Relaxed structures from a DFT study of one K atom on free-standing pristine monolayer 1H-WSe2

They can include metastable forms and reference structures, such as a clean host or a free molecule. Learned potentials proposed many of the starting structures, and made any amorphous part.

A slab (KSe54W27, net moment 1 μB), relaxed in r2SCAN+rVV10:
82
Lattice="14.8463 8.5715 0 -14.8463 8.5715 0 0 0 17" pbc="T T F"
Se 1.654 0.956 5.565
Se -6.602 3.81 5.554
Se -3.304 3.814 5.554
Se -0.001 3.813 5.556
Se 3.303 3.814 5.553
Se 6.6 3.812 5.554
Se -11.545 6.665 5.558
Se -8.249 6.667 5.555
Se -4.952 6.668 5.553
Se -1.652 6.665 5.554
Se 1.65 6.667 5.554
Se 4.948 6.668 5.552
Se 8.246 6.668 5.554
Se 11.544 6.665 5.555
Se -9.893 9.526 5.552
Se -6.598 9.524 5.552
Se -3.3 9.522 5.552
Se -0.002 9.522 5.553
Se 3.298 9.522 5.553
Se 6.595 9.525 5.553
Se 9.89 9.525 5.555
Se 13.191 9.526 5.563
Se -4.95 12.381 5.554
Se -1.652 12.375 5.555
Se 1.651 12.376 5.554
Se 4.945 12.381 5.555
Se -0.002 15.232 5.564
W -3.316 1.914 7.218
W -0.002 1.915 7.219
W 3.318 1.915 7.218
W -4.954 4.764 7.218
W -1.653 4.763 7.22
W 1.653 4.763 7.219
W 4.951 4.765 7.217
W 8.248 4.763 7.217
W -9.894 7.624 7.219
W -6.599 7.62 7.217
W -3.301 7.619 7.217
W -0.002 7.618 7.217
W 3.299 7.619 7.217
W 6.596 7.621 7.217
W 9.894 7.618 7.22
W 13.186 7.613 7.219
W -8.245 10.478 7.217
W -4.948 10.475 7.216
W -1.652 10.47 7.218
W 1.649 10.472 7.218
W 4.947 10.476 7.217
W 8.241 10.478 7.218
W -3.302 13.332 7.219
W 0 13.314 7.219
W 3.297 13.329 7.22
W 6.596 13.333 7.218
W 1.656 16.185 7.219
Se -1.667 0.961 8.867
Se 1.667 0.964 8.865
Se -6.603 3.811 8.881
Se -3.307 3.818 8.882
Se -0.001 3.819 8.883
Se 3.306 3.817 8.882
Se 6.601 3.812 8.88
Se -11.54 6.662 8.882
Se -8.246 6.667 8.88
Se -4.952 6.67 8.88
Se -1.653 6.668 8.88
Se 1.651 6.67 8.88
Se 4.948 6.669 8.88
Se 8.243 6.667 8.881
Se 11.539 6.662 8.884
Se -9.887 9.527 8.883
Se -6.597 9.524 8.88
Se -3.302 9.521 8.881
Se -0.002 9.52 8.881
Se 3.299 9.52 8.881
Se 6.594 9.525 8.881
Se 9.885 9.525 8.881
Se -4.952 12.378 8.88
Se -1.655 12.37 8.881
Se 1.653 12.37 8.884
Se 4.948 12.378 8.881
Se -0.003 15.218 8.868
K 0.005 0.002 11.448

A slab (KSe54W27, net moment 1 μB), relaxed in r2SCAN+rVV10:
82
Lattice="14.8463 8.5715 0 -14.8463 8.5715 0 0 0 17" pbc="T T F"
Se -6.582 3.8 5.567
Se -3.286 3.802 5.564
Se 0.019 3.802 5.582
Se 3.324 3.801 5.565
Se -8.23 6.656 5.566
Se -4.933 6.657 5.567
Se -1.634 6.657 5.566
Se 1.672 6.657 5.567
Se 4.97 6.657 5.567
Se 8.267 6.655 5.565
Se -13.174 9.51 5.583
Se -9.876 9.514 5.567
Se -6.579 9.513 5.564
Se -3.281 9.512 5.564
Se 0.019 9.512 5.565
Se 3.319 9.512 5.564
Se 6.617 9.513 5.563
Se 9.913 9.514 5.566
Se 13.213 9.51 5.582
Se -8.226 12.371 5.567
Se -4.93 12.369 5.564
Se -1.631 12.366 5.567
Se 1.669 12.366 5.567
Se 4.967 12.369 5.564
Se -3.28 15.223 5.566
Se 0.019 15.219 5.565
Se 3.318 15.223 5.567
W -3.296 1.905 7.231
W 0.019 1.893 7.239
W -4.933 4.752 7.232
W -1.649 4.758 7.232
W 1.687 4.758 7.232
W 4.971 4.752 7.233
W -9.878 7.608 7.231
W -6.582 7.61 7.229
W -3.282 7.611 7.229
W 0.019 7.608 7.23
W 3.32 7.611 7.23
W 6.62 7.61 7.229
W 9.916 7.607 7.23
W -11.512 10.476 7.232
W -8.225 10.465 7.23
W -4.93 10.465 7.228
W -1.632 10.461 7.229
W 1.67 10.461 7.229
W 4.968 10.465 7.228
W 8.263 10.465 7.229
W -6.576 13.323 7.229
W -3.282 13.319 7.229
W 0.019 13.318 7.233
W 3.32 13.318 7.23
W 6.614 13.323 7.229
W -1.628 16.16 7.231
W 1.666 16.159 7.232
Se -3.29 3.804 8.9
Se 0.019 3.824 8.88
Se 3.328 3.804 8.9
Se -8.228 6.655 8.893
Se -4.934 6.66 8.892
Se -1.636 6.664 8.893
Se 1.673 6.664 8.893
Se 4.972 6.661 8.893
Se 8.266 6.655 8.892
Se -13.155 9.499 8.88
Se -9.869 9.512 8.894
Se -6.577 9.513 8.893
Se -3.282 9.514 8.893
Se 0.019 9.513 8.892
Se 3.32 9.514 8.893
Se 6.616 9.513 8.892
Se 9.906 9.512 8.892
Se 13.192 9.499 8.879
Se -8.222 12.371 8.893
Se -4.93 12.368 8.893
Se -1.633 12.363 8.892
Se 1.671 12.363 8.893
Se 4.968 12.367 8.893
Se 8.26 12.37 8.892
Se -3.285 15.218 8.893
Se 0.019 15.215 8.9
Se 3.323 15.218 8.894
K 0.022 1.887 11.437

A slab (KSe54W27, net moment 1 μB), relaxed in r2SCAN+rVV10:
82
Lattice="14.8463 8.5715 0 -14.8463 8.5715 0 0 0 17" pbc="T T F"
Se -1.648 0.954 5.582
Se -6.599 3.809 5.567
Se -3.301 3.81 5.567
Se 0.005 3.809 5.566
Se 3.304 3.809 5.567
Se -11.542 6.666 5.567
Se -8.246 6.666 5.564
Se -4.948 6.665 5.564
Se -1.648 6.664 5.566
Se 1.652 6.665 5.564
Se 4.95 6.665 5.564
Se 8.247 6.667 5.566
Se -13.189 9.526 5.565
Se -9.893 9.523 5.567
Se -6.596 9.522 5.564
Se -3.298 9.519 5.567
Se 0.002 9.519 5.567
Se 3.301 9.522 5.564
Se 6.597 9.524 5.567
Se 9.893 9.525 5.565
Se -8.245 12.38 5.566
Se -4.947 12.376 5.567
Se -1.648 12.372 5.565
Se 1.651 12.376 5.566
Se 4.95 12.38 5.566
Se -3.301 15.235 5.582
Se 0.005 15.234 5.582
W 0.02 1.911 7.232
W -8.249 4.763 7.229
W -4.949 4.763 7.229
W -1.647 4.76 7.23
W 1.653 4.763 7.229
W 4.953 4.763 7.229
W -13.179 7.629 7.232
W -9.892 7.618 7.23
W -6.597 7.617 7.228
W -3.299 7.614 7.229
W 0.003 7.614 7.229
W 3.301 7.617 7.228
W 6.596 7.617 7.229
W 9.883 7.629 7.232
W -11.542 10.476 7.233
W -8.243 10.475 7.229
W -4.949 10.471 7.229
W -1.648 10.471 7.232
W 1.653 10.471 7.229
W 4.947 10.475 7.229
W 8.247 10.476 7.232
W 11.531 10.482 7.232
W -6.597 13.332 7.23
W -3.295 13.312 7.232
W 0 13.312 7.232
W 3.301 13.331 7.23
W -1.648 16.189 7.239
Se -1.648 0.977 8.88
Se -6.601 3.813 8.893
Se -3.303 3.817 8.893
Se 0.007 3.816 8.894
Se 3.305 3.813 8.892
Se -11.535 6.665 8.893
Se -8.245 6.666 8.893
Se -4.949 6.666 8.893
Se -1.648 6.665 8.892
Se 1.653 6.666 8.893
Se 4.949 6.665 8.893
Se 8.24 6.665 8.894
Se -13.185 9.528 8.9
Se -9.889 9.523 8.893
Se -6.597 9.52 8.893
Se -3.3 9.516 8.893
Se 0.004 9.516 8.892
Se 3.301 9.52 8.893
Se 6.593 9.523 8.892
Se 9.889 9.527 8.9
Se -8.247 12.379 8.892
Se -4.952 12.37 8.893
Se -1.648 12.368 8.9
Se 1.656 12.37 8.894
Se 4.951 12.379 8.892
Se -3.321 15.223 8.88
Se 0.025 15.223 8.88
K 13.197 7.619 11.436
